Relaxed structures: Pd4BiAs3

Films of Pd4BiAs3 with (010) faces were cut to different thicknesses. Each has the bulk's composition, and bare surfaces. Indices refer to the conventional cell of the ordered crystal (Imm2). The in-plane lattice was held at the bulk's, and all atoms relaxed.

The (010) surface of Pd4BiAs3 (Imm2), 6.0 Å film, relaxed in r2SCAN:
8
Lattice="3.8821 0 0 0 6.3374 0 0 0 18.042" pbc="T T F"
As 0 1.695 6.574
Pd 0 5.672 7.353
Pd 1.941 2.99 7.519
Bi 1.941 0.513 9.021
As 0 3.836 9.021
Pd 1.941 2.99 10.523
Pd 0 5.672 10.689
As 0 1.695 11.468

The (010) surface of Pd4BiAs3 (Imm2), 6.0 Å film, relaxed in PBEsol:
8
Lattice="3.8742 0 0 0 6.1987 0 0 0 18.042" pbc="T T F"
As 0 1.672 6.617
Pd 0 5.497 7.336
Pd 1.937 2.988 7.523
Bi 1.937 0.475 9.021
As 0 3.724 9.021
Pd 1.937 2.988 10.519
Pd 0 5.497 10.706
As 0 1.672 11.425

The (010) surface of Pd4BiAs3 (Imm2), 18.0 Å film, relaxed in r2SCAN:
24
Lattice="3.8821 0 0 0 6.3374 0 0 0 30.0296" pbc="T T F"
As 0 1.73 6.504
Pd 0 5.718 7.32
Pd 1.941 2.966 7.594
Bi 1.941 0.504 8.886
As 0 3.876 8.933
Pd 1.941 3.12 10.533
Pd 0 5.489 10.855
As 0 1.634 11.543
As 1.941 4.831 12.42
Pd 1.941 2.382 13.203
Pd 0 6.31 13.538
As 1.941 0.729 15.015
Bi 0 3.671 15.015
Pd 0 6.31 16.492
Pd 1.941 2.382 16.827
As 1.941 4.831 17.609
As 0 1.634 18.486
Pd 0 5.489 19.174
Pd 1.941 3.12 19.497
Bi 1.941 0.504 21.143
As 0 3.876 21.097
Pd 1.941 2.966 22.435
Pd 0 5.718 22.71
As 0 1.73 23.525

The (010) surface of Pd4BiAs3 (Imm2), 18.0 Å film, relaxed in PBEsol:
24
Lattice="3.8742 0 0 0 6.1987 0 0 0 30.0296" pbc="T T F"
As 0 1.687 6.578
Pd 0 5.522 7.314
Pd 1.937 2.955 7.604
Bi 1.937 0.454 8.913
As 0 3.761 8.974
Pd 1.937 3.1 10.548
Pd 0 5.368 10.872
As 0 1.625 11.529
As 1.937 4.753 12.468
Pd 1.937 2.305 13.182
Pd 0 0.009 13.534
As 1.937 0.699 15.015
Bi 0 3.565 15.015
Pd 0 0.009 16.495
Pd 1.937 2.305 16.847
As 1.937 4.753 17.562
As 0 1.625 18.501
Pd 0 5.368 19.158
Pd 1.937 3.1 19.481
Bi 1.937 0.454 21.116
As 0 3.761 21.055
Pd 1.937 2.955 22.426
Pd 0 5.522 22.716
As 0 1.687 23.452
